Relaxed structures from a DFT study of WCl adsorbed on W(110)

They can include metastable forms and reference structures, such as a clean host or a free molecule. Learned potentials proposed many of the starting structures, and made any amorphous part.

A slab (ClW65), relaxed in rev-vdW-DF2 with the first 32 atoms held:
66
Lattice="10.9878 0 0 -3.6626 10.3594 0 0 0 25" pbc="T T F"
W 0 0 6
W 2.747 0 6
W 5.494 0 6
W 8.241 0 6
W -0.916 2.59 6
W 1.831 2.59 6
W 4.578 2.59 6
W 7.325 2.59 6
W -1.831 5.18 6
W 0.916 5.18 6
W 3.663 5.18 6
W 6.41 5.18 6
W -2.747 7.769 6
W 0 7.769 6
W 2.747 7.769 6
W 5.494 7.769 6
W 0.916 1.295 8.243
W 3.663 1.295 8.243
W 6.41 1.295 8.243
W 9.156 1.295 8.243
W 0 3.885 8.243
W 2.747 3.885 8.243
W 5.494 3.885 8.243
W 8.241 3.885 8.243
W -0.916 6.475 8.243
W 1.831 6.475 8.243
W 4.578 6.475 8.243
W 7.325 6.475 8.243
W -1.831 9.064 8.243
W 0.916 9.064 8.243
W 3.663 9.064 8.243
W 6.41 9.064 8.243
W 0.02 0.028 10.457
W 8.247 0.006 10.491
W 1.831 2.59 10.494
W 4.586 2.579 10.491
W 7.325 2.59 10.491
W 10.064 2.601 10.492
W 0.902 5.183 10.492
W 3.643 5.152 10.457
W 6.403 5.174 10.491
W 9.14 5.191 10.498
W -2.744 7.778 10.491
W 0 7.77 10.491
W 2.744 7.761 10.491
W 5.494 7.77 10.474
W 1.847 10.348 10.498
W -0.902 10.356 10.491
W 0.919 1.3 12.633
W 2.744 3.881 12.633
W 4.535 6.414 12.646
W 6.453 9.126 12.646
W 3.67 1.29 12.658
W 6.417 1.274 12.666
W 9.138 1.327 12.661
W -0.007 3.89 12.658
W 5.512 3.853 12.661
W 8.234 3.907 12.666
W -0.938 6.474 12.666
W 1.795 6.481 12.661
W -1.795 9.058 12.661
W 0.938 9.065 12.666
W 7.27 6.514 12.767
W 3.717 9.026 12.767
W 5.489 7.774 14.526
Cl 5.478 7.794 16.814

A slab (ClW65), relaxed in rev-vdW-DF2 with the first 32 atoms held:
66
Lattice="10.9878 0 0 -3.6626 10.3594 0 0 0 25" pbc="T T F"
W 0 0 6
W 2.747 0 6
W 5.494 0 6
W 8.241 0 6
W -0.916 2.59 6
W 1.831 2.59 6
W 4.578 2.59 6
W 7.325 2.59 6
W -1.831 5.18 6
W 0.916 5.18 6
W 3.663 5.18 6
W 6.41 5.18 6
W -2.747 7.769 6
W 0 7.769 6
W 2.747 7.769 6
W 5.494 7.769 6
W 0.916 1.295 8.243
W 3.663 1.295 8.243
W 6.41 1.295 8.243
W 9.156 1.295 8.243
W 0 3.885 8.243
W 2.747 3.885 8.243
W 5.494 3.885 8.243
W 8.241 3.885 8.243
W -0.916 6.475 8.243
W 1.831 6.475 8.243
W 4.578 6.475 8.243
W 7.325 6.475 8.243
W -1.831 9.064 8.243
W 0.916 9.064 8.243
W 3.663 9.064 8.243
W 6.41 9.064 8.243
W 0 0 10.491
W 5.494 0 10.474
W 8.244 0.008 10.491
W -0.903 2.586 10.491
W 1.847 2.579 10.498
W 4.585 2.596 10.491
W 7.345 2.618 10.457
W -1.831 5.18 10.494
W 0.923 5.169 10.491
W 3.663 5.18 10.491
W 6.402 5.191 10.491
W -0.02 7.741 10.457
W 2.74 7.764 10.491
W 5.478 7.781 10.498
W 8.227 7.773 10.492
W -0.919 10.351 10.491
W 6.452 1.356 12.645
W 8.244 3.889 12.633
W -0.919 6.47 12.633
W 0.872 9.004 12.645
W 0.938 1.296 12.666
W 9.193 1.288 12.662
W 0.007 3.88 12.657
W 2.754 3.864 12.666
W 5.475 3.917 12.662
W 1.849 6.443 12.662
W 4.571 6.496 12.666
W 7.318 6.48 12.658
W -1.868 9.071 12.662
W 6.387 9.064 12.666
W 3.717 1.257 12.766
W 3.607 9.104 12.768
W 5.489 0.004 14.526
Cl 5.465 0.021 16.813

A slab (ClW65), relaxed in rev-vdW-DF2 with the first 32 atoms held:
66
Lattice="10.9878 0 0 -3.6626 10.3594 0 0 0 25" pbc="T T F"
W 0 0 6
W 2.747 0 6
W 5.494 0 6
W 8.241 0 6
W -0.916 2.59 6
W 1.831 2.59 6
W 4.578 2.59 6
W 7.325 2.59 6
W -1.831 5.18 6
W 0.916 5.18 6
W 3.663 5.18 6
W 6.41 5.18 6
W -2.747 7.769 6
W 0 7.769 6
W 2.747 7.769 6
W 5.494 7.769 6
W 0.916 1.295 8.243
W 3.663 1.295 8.243
W 6.41 1.295 8.243
W 9.156 1.295 8.243
W 0 3.885 8.243
W 2.747 3.885 8.243
W 5.494 3.885 8.243
W 8.241 3.885 8.243
W -0.916 6.475 8.243
W 1.831 6.475 8.243
W 4.578 6.475 8.243
W 7.325 6.475 8.243
W -1.831 9.064 8.243
W 0.916 9.064 8.243
W 3.663 9.064 8.243
W 6.41 9.064 8.243
W 0.021 0.021 10.453
W 8.247 -0.001 10.498
W 1.831 2.59 10.495
W 4.584 2.581 10.488
W 7.322 2.591 10.49
W 10.064 2.596 10.494
W 0.907 5.185 10.494
W 3.65 5.153 10.453
W 6.404 5.176 10.492
W 9.146 5.187 10.496
W -2.745 7.776 10.492
W -0.002 7.772 10.49
W 2.75 7.764 10.498
W 5.487 7.774 10.477
W 1.847 10.348 10.499
W -0.905 10.357 10.488
W 0.917 1.288 12.631
W 9.153 1.328 12.649
W 2.754 3.886 12.631
W 1.799 6.467 12.649
W 3.666 1.292 12.651
W 6.409 1.31 12.651
W -0.001 3.886 12.663
W 5.518 3.876 12.665
W 8.243 3.907 12.669
W -0.936 6.465 12.669
W 4.567 6.451 12.661
W 7.323 6.476 12.745
W -1.815 9.045 12.665
W 0.902 9.06 12.651
W 6.428 9.083 12.661
W 3.658 9.068 12.83
W 5.389 7.844 14.522
Cl 3.543 9.148 15.414

A slab (ClW65), relaxed in rev-vdW-DF2 with the first 32 atoms held:
66
Lattice="10.9878 0 0 -3.6626 10.3594 0 0 0 25" pbc="T T F"
W 0 0 6
W 2.747 0 6
W 5.494 0 6
W 8.241 0 6
W -0.916 2.59 6
W 1.831 2.59 6
W 4.578 2.59 6
W 7.325 2.59 6
W -1.831 5.18 6
W 0.916 5.18 6
W 3.663 5.18 6
W 6.41 5.18 6
W -2.747 7.769 6
W 0 7.769 6
W 2.747 7.769 6
W 5.494 7.769 6
W 0.916 1.295 8.243
W 3.663 1.295 8.243
W 6.41 1.295 8.243
W 9.156 1.295 8.243
W 0 3.885 8.243
W 2.747 3.885 8.243
W 5.494 3.885 8.243
W 8.241 3.885 8.243
W -0.916 6.475 8.243
W 1.831 6.475 8.243
W 4.578 6.475 8.243
W 7.325 6.475 8.243
W -1.831 9.064 8.243
W 0.916 9.064 8.243
W 3.663 9.064 8.243
W 6.41 9.064 8.243
W 8.225 0.01 10.499
W 10.977 0.003 10.492
W 1.824 2.59 10.504
W 4.577 2.59 10.473
W 7.326 2.6 10.489
W 10.061 2.584 10.48
W -1.818 5.172 10.495
W 0.928 5.17 10.506
W 3.66 5.186 10.503
W 6.424 5.204 10.452
W -2.746 7.768 10.496
W 0.012 7.759 10.496
W 2.748 7.781 10.481
W 5.487 7.778 10.492
W -0.934 10.336 10.452
W 1.821 10.355 10.489
W 7.317 6.473 12.635
W -1.833 9.071 12.635
W 0.884 1.288 12.652
W 3.635 1.262 12.664
W 9.146 1.297 12.663
W -0.003 3.89 12.695
W 5.515 3.92 12.665
W 8.274 3.882 12.661
W -0.964 6.509 12.653
W 1.825 6.473 12.695
W 4.574 6.505 12.652
W 0.928 9.033 12.662
W 3.655 9.072 12.664
W 6.397 9.072 12.66
W 6.39 1.308 12.768
W 2.829 3.826 12.775
W 4.745 2.47 14.503
Cl 1.45 4.792 14.631

A slab (ClW65), relaxed in rev-vdW-DF2 with the first 32 atoms held:
66
Lattice="10.9878 0 0 -3.6626 10.3594 0 0 0 25" pbc="T T F"
W 0 0 6
W 2.747 0 6
W 5.494 0 6
W 8.241 0 6
W -0.916 2.59 6
W 1.831 2.59 6
W 4.578 2.59 6
W 7.325 2.59 6
W -1.831 5.18 6
W 0.916 5.18 6
W 3.663 5.18 6
W 6.41 5.18 6
W -2.747 7.769 6
W 0 7.769 6
W 2.747 7.769 6
W 5.494 7.769 6
W 0.916 1.295 8.243
W 3.663 1.295 8.243
W 6.41 1.295 8.243
W 9.156 1.295 8.243
W 0 3.885 8.243
W 2.747 3.885 8.243
W 5.494 3.885 8.243
W 8.241 3.885 8.243
W -0.916 6.475 8.243
W 1.831 6.475 8.243
W 4.578 6.475 8.243
W 7.325 6.475 8.243
W -1.831 9.064 8.243
W 0.916 9.064 8.243
W 3.663 9.064 8.243
W 6.41 9.064 8.243
W 0 0 10.474
W 2.75 0.008 10.491
W 5.494 0 10.491
W -0.909 2.596 10.491
W 1.851 2.618 10.457
W 4.592 2.586 10.492
W 7.341 2.579 10.498
W -1.831 5.18 10.491
W 0.908 5.191 10.492
W 3.663 5.18 10.494
W 6.417 5.168 10.492
W 5.474 7.741 10.457
W -0.016 7.781 10.498
W 2.734 7.773 10.492
W 8.234 7.764 10.491
W 4.575 10.351 10.491
W 0.959 1.356 12.646
W 2.75 3.889 12.633
W 4.575 6.47 12.633
W 6.367 9.004 12.646
W 3.699 1.288 12.662
W 6.432 1.295 12.666
W -0.018 3.917 12.661
W 5.501 3.88 12.657
W 8.248 3.864 12.666
W 7.343 6.442 12.662
W -0.923 6.496 12.666
W 1.824 6.479 12.657
W 0.893 9.064 12.666
W 3.626 9.071 12.661
W 9.211 1.256 12.767
W -1.886 9.103 12.767
W -0.001 0.001 14.526
Cl 10.981 0.004 16.814
